Relaxed structures from a DFT study of Zn substituting for Ti at the (011) twin boundary in C54 TiSi2

They can include metastable forms and reference structures, such as a clean host or a free molecule. Learned potentials proposed many of the starting structures, and made any amorphous part.

A slab (Si128Ti63Zn), relaxed in r2SCAN with the first 40 atoms held:
192
Lattice="9.5577 5.9227 0 -9.5577 5.9227 0 0 0 36.36" pbc="T T F"
Si 0.636 0.672 14.702
Si -5.349 3.63 14.705
Si -0.57 3.63 14.705
Si 4.209 3.63 14.705
Si -4.143 6.595 14.702
Si 0.636 6.595 14.702
Si 5.415 6.595 14.702
Si -0.57 9.553 14.705
Si -2.964 2.669 15.547
Si 1.815 2.669 15.547
Si -6.527 5.633 15.548
Si -1.748 5.633 15.548
Si 3.031 5.633 15.548
Si 7.81 5.633 15.548
Si -2.964 8.592 15.547
Si 1.815 8.592 15.547
Ti -0.604 1.732 16.701
Ti -4.108 4.691 16.7
Ti 0.671 4.692 16.7
Ti 5.45 4.691 16.7
Ti -5.383 7.656 16.701
Ti -0.604 7.655 16.701
Ti 4.175 7.655 16.701
Ti 0.671 10.614 16.7
Si -2.963 2.673 17.856
Si 1.816 2.673 17.856
Si -6.526 5.635 17.856
Si -1.747 5.635 17.856
Si 3.032 5.635 17.856
Si 7.811 5.635 17.856
Si -2.963 8.596 17.856
Si 1.816 8.596 17.856
Si 0.637 0.671 18.694
Si -5.348 3.632 18.695
Si -0.569 3.632 18.695
Si 4.21 3.632 18.695
Si -4.142 6.594 18.694
Si 0.637 6.594 18.694
Si 5.416 6.594 18.694
Si -0.569 9.555 18.695
Si -0.214 3.078 6.498
Si 4.565 3.078 6.498
Si -0.214 9.001 6.498
Si 4.565 9.001 6.498
Si -5.43 5.34 6.906
Si -0.652 5.34 6.906
Si 4.128 5.34 6.906
Si -0.651 11.263 6.906
Ti -2.951 4.286 7.746
Ti 1.828 4.286 7.746
Ti 6.607 4.286 7.746
Ti 1.828 10.209 7.746
Ti -1.768 1.414 7.801
Ti -6.547 7.336 7.801
Ti -1.768 7.336 7.801
Ti 3.011 7.337 7.801
Si -8.89 6.335 8.734
Si -4.111 6.335 8.734
Si 0.668 6.335 8.734
Si 5.447 6.335 8.734
Si -5.333 3.397 8.818
Si -0.554 3.397 8.818
Si 4.225 3.397 8.818
Si -0.554 9.32 8.818
Si -2.967 2.441 9.727
Si 1.812 2.441 9.727
Si -6.502 5.355 9.725
Si -1.723 5.355 9.726
Si 3.055 5.354 9.725
Si 7.834 5.355 9.726
Si -2.967 8.364 9.727
Si 1.812 8.364 9.727
Ti -0.564 1.478 10.703
Ti -4.132 4.471 10.728
Ti 0.647 4.471 10.728
Ti 5.426 4.471 10.728
Ti -5.343 7.4 10.703
Ti -0.564 7.4 10.703
Ti 4.214 7.4 10.703
Ti 0.647 10.394 10.728
Si -1.753 3.527 11.686
Si 3.026 3.527 11.686
Si -7.726 6.507 11.668
Si -2.948 6.507 11.669
Si 1.831 6.507 11.668
Si 6.61 6.507 11.668
Si -1.753 9.45 11.686
Si 3.026 9.45 11.686
Si 0.621 2.518 12.719
Si -5.333 5.481 12.723
Si -0.554 5.481 12.723
Si 4.224 5.481 12.723
Si -4.157 8.441 12.718
Si 0.621 8.44 12.719
Si 5.4 8.44 12.719
Si -0.554 11.404 12.723
Ti -1.749 1.593 13.67
Ti -2.965 4.554 13.672
Ti 1.814 4.554 13.672
Ti 6.593 4.554 13.672
Ti -6.528 7.516 13.67
Ti -1.749 7.516 13.67
Ti 3.03 7.516 13.67
Ti 1.814 10.477 13.672
Ti -1.745 1.596 19.729
Ti -2.967 4.556 19.727
Ti 1.813 4.557 19.729
Ti 6.591 4.557 19.729
Ti -6.522 7.518 19.729
Ti -1.745 7.517 19.728
Ti 3.034 7.518 19.73
Ti 1.812 10.479 19.727
Si 0.623 2.528 20.681
Si -5.333 5.486 20.681
Si -0.555 5.491 20.682
Si 4.225 5.488 20.683
Si -4.155 8.451 20.683
Si 0.622 8.452 20.684
Si 5.4 8.453 20.685
Si -0.557 11.412 20.677
Si -1.757 3.54 21.726
Si 3.024 3.538 21.725
Si -7.736 6.498 21.716
Si -2.957 6.499 21.72
Si 1.82 6.498 21.723
Si 6.6 6.499 21.722
Si -1.756 9.463 21.724
Si 3.026 9.466 21.721
Ti -0.562 1.497 22.678
Ti -4.151 4.465 22.687
Ti 0.629 4.452 22.672
Ti 5.409 4.459 22.683
Ti -5.339 7.419 22.681
Ti -0.562 7.423 22.687
Ti 4.216 7.423 22.683
Ti 0.627 10.388 22.673
Si -2.949 2.427 23.64
Si 1.821 2.41 23.63
Si -6.542 5.384 23.637
Si -1.759 5.383 23.633
Si 3.025 5.376 23.631
Si 7.801 5.383 23.636
Si -2.95 8.347 23.636
Si 1.822 8.357 23.633
Si 0.63 0.452 24.671
Si -5.333 3.45 24.691
Si -0.555 3.428 24.676
Si 4.217 3.428 24.677
Si -4.153 6.386 24.679
Si 0.646 6.381 24.665
Si 5.421 6.382 24.667
Si -0.554 9.374 24.687
Ti -1.74 1.407 25.648
Ti 1.818 4.332 25.64
Ti 6.614 4.336 25.648
Ti -6.544 7.329 25.637
Ti -1.743 7.34 25.632
Ti 3.039 7.339 25.616
Ti -2.944 4.352 25.66
Ti 1.827 10.261 25.663
Si -0.558 5.237 26.543
Si -5.377 5.285 26.638
Si 4.223 5.299 26.577
Si 0.692 8.204 26.561
Si 5.447 8.225 26.621
Si 0.658 2.295 26.659
Si -4.149 8.272 26.662
Si -0.565 11.201 26.655
Si 1.965 6.198 27.531
Si -3.078 6.271 27.479
Si 6.625 6.253 27.547
Si 3.031 3.292 27.64
Si -7.756 6.218 27.552
Si -1.731 3.286 27.661
Si 3.026 9.183 27.684
Si -1.81 9.342 27.757
Zn -0.707 7.094 28.441
Ti -0.579 1.216 28.628
Ti -4.138 4.275 28.569
Ti 0.628 4.303 28.583
Ti 5.298 4.337 28.62
Ti 4.267 7.149 28.613
Ti -5.372 7.156 28.603
Ti 0.626 10.039 28.59
Si 1.71 2.25 29.423
Si -3.016 2.304 29.505
Si 1.658 7.83 29.462
Si -3.269 8.325 29.649
Si 2.607 5.551 29.743
Si -7.424 5.906 29.859
Si 6.94 5.959 29.87
Si -2.798 6.088 29.861
